Relaxed point defects in InAlO3 (C2/c)

Each is one defect in a periodic cell, named by the atoms that it adds and removes. Nearby atoms may have rearranged, and its site needn't be the most stable one. Unless it was free, the lattice is the bulk crystal's, which may come from another functional.

One interstitial H atom (Al16HIn16O48, charge +1), loosely relaxed in r2SCAN:
81
Lattice="-8.7125 0 -5.2529 1.0095 -9.1921 -5.2565 -1.0095 -9.1921 5.2565" pbc="T T T"
In -7.953 -10.087 -9.185
H -5.979 -6.96 -7.726
O -6.911 -13.197 -7.347
O -6.935 -6.759 -7.309
O -7.181 -10.033 -7.16
Al -5.433 -10.024 -6.788
In -8.439 -8.37 -6.546
In -3.531 -7.293 -6.501
Al -6.617 -14.609 -6.306
Al -1.743 -10.022 -6.298
Al -6.568 -5.315 -6.252
O -4.877 -11.383 -5.856
O -4.838 -5.453 -5.935
O -5.145 -8.594 -5.757
O -7.43 -14.413 -4.718
O -2.537 -9.787 -4.715
O -7.403 -5.191 -4.714
O -7.684 -11.628 -4.618
O -2.783 -7.012 -4.565
O -7.673 -2.427 -4.604
O -7.718 -17.53 -4.518
O -2.858 -12.963 -4.507
O -7.683 -8.35 -4.544
Al -5.939 -8.401 -4.163
In -4.167 -14.689 -3.91
In -4.094 -11.14 -3.915
In -8.958 -10.085 -3.927
In -8.953 -6.534 -3.92
In -4.096 -5.482 -3.899
Al -7.127 -12.986 -3.683
Al -7.106 -3.78 -3.659
Al -2.235 -8.392 -3.649
O -5.385 -12.968 -3.308
O -0.531 -11.619 -3.25
O -0.474 -8.316 -3.304
O -5.36 -3.767 -3.304
O -5.375 -7.033 -3.24
O -5.576 -16.245 -3.142
O -5.647 -9.808 -3.114
O -0.76 -5.201 -3.123
O -5.652 -0.635 -3.12
O -3.066 -17.815 -2.102
O -7.931 -13.183 -2.097
O -3.035 -8.597 -2.072
O -3.312 -11.385 -1.973
O -8.188 -6.784 -1.974
O -3.319 -2.199 -1.959
O -3.37 -14.672 -1.912
O -8.201 -10.051 -1.902
O -3.329 -5.474 -1.871
Al -1.617 -14.614 -1.583
Al -6.455 -10.026 -1.537
Al -1.582 -5.4 -1.548
In -4.593 -12.915 -1.287
In 0.242 -11.879 -1.305
In -9.459 -8.338 -1.316
In -4.613 -7.28 -1.289
In -4.604 -3.74 -1.277
In 0.237 -2.658 -1.297
Al -2.75 -10.02 -1.044
O -1.071 -16.007 -0.685
O -1.001 -10.062 -0.701
O -0.878 -6.741 -0.678
O -5.886 -5.469 -0.676
O -1.005 -0.85 -0.696
O -5.891 -11.391 -0.607
O -1.304 -13.232 -0.502
O -6.165 -8.614 -0.485
O -1.308 -3.996 -0.497
O -3.552 -9.818 0.533
O -3.843 -12.963 0.74
O -3.914 -7.054 0.695
Al -2.098 -12.986 1.079
Al -6.978 -8.445 1.076
Al -2.117 -3.794 1.081
In -0.33 -15.713 1.236
In -5.1 -11.151 1.343
Al -3.263 -8.412 1.581
O -1.511 -8.347 1.901
O -1.534 -11.621 2.004
O -1.805 -5.211 2.11

One interstitial H atom (Al16HIn16O48, charge -1), loosely relaxed in r2SCAN:
81
Lattice="-8.7125 0 -5.2529 1.0095 -9.1921 -5.2565 -1.0095 -9.1921 5.2565" pbc="T T T"
O -6.879 -13.184 -7.358
O -7.2 -6.752 -7.257
O -7.18 -10.022 -7.165
Al -5.439 -9.985 -6.809
In -8.435 -8.328 -6.567
In -8.423 -11.86 -6.529
In -3.53 -7.313 -6.533
Al -6.594 -14.599 -6.331
Al -6.597 -5.408 -6.323
Al -1.717 -10.157 -6.219
O -4.852 -5.452 -5.973
O -4.876 -11.356 -5.888
O -5.179 -8.562 -5.772
H -1.405 -11.484 -5.248
O -2.694 -9.646 -4.762
O -7.401 -14.377 -4.749
O -7.379 -5.222 -4.73
O -7.67 -11.6 -4.591
O -2.78 -6.937 -4.593
O -7.686 -2.43 -4.614
O -7.7 -17.508 -4.531
O -2.912 -13.03 -4.511
O -7.705 -8.331 -4.529
Al -5.96 -8.376 -4.179
In -4.112 -14.693 -3.924
In -4.08 -11.12 -3.944
In 0.736 -10.075 -3.948
In -4.121 -5.458 -3.936
Al -7.111 -12.978 -3.681
Al -2.27 -8.332 -3.68
Al -7.118 -3.799 -3.694
O -5.375 -12.939 -3.325
O -0.516 -8.339 -3.348
O -5.376 -3.761 -3.339
O -5.381 -16.226 -3.22
O -0.486 -11.602 -3.155
O -5.357 -7.032 -3.245
O -0.799 -5.203 -3.154
O -5.649 -9.786 -3.137
O -5.674 -0.599 -3.143
O -3.038 -17.878 -2.063
O -7.917 -13.19 -2.108
O -3.047 -8.582 -2.096
O -3.36 -2.188 -2.088
O -3.321 -11.358 -1.989
O -8.183 -6.749 -2.026
O -3.334 -14.648 -1.902
O -8.19 -10.039 -1.92
O -3.329 -5.447 -1.903
Al -1.581 -14.544 -1.601
Al -6.454 -9.999 -1.564
Al -1.576 -5.454 -1.57
In -4.595 -12.923 -1.32
In -9.448 -8.281 -1.322
In -4.59 -7.264 -1.29
In -4.589 -3.713 -1.304
In 0.232 -2.664 -1.306
Al -2.735 -9.997 -1.063
O -1 -15.907 -0.67
O -5.896 -11.375 -0.651
O -0.996 -10.035 -0.692
O -1.064 -6.85 -0.658
O -5.865 -5.468 -0.712
O -0.931 -0.747 -0.743
O -1.302 -13.171 -0.499
O -6.168 -8.597 -0.498
O -1.151 -4.141 -0.488
O -3.55 -9.805 0.508
O -3.857 -12.942 0.7
O -3.852 -7.069 0.677
Al -2.126 -3.628 0.97
Al -2.118 -12.98 1.071
Al -6.971 -8.377 1.086
In -0.265 -15.713 1.297
In -5.138 -11.115 1.285
In -0.26 -10.053 1.328
In -0.317 -6.472 1.283
Al -3.271 -8.431 1.609
O -1.518 -8.327 1.91
O -1.535 -11.619 1.997
O -1.818 -5.1 2.069
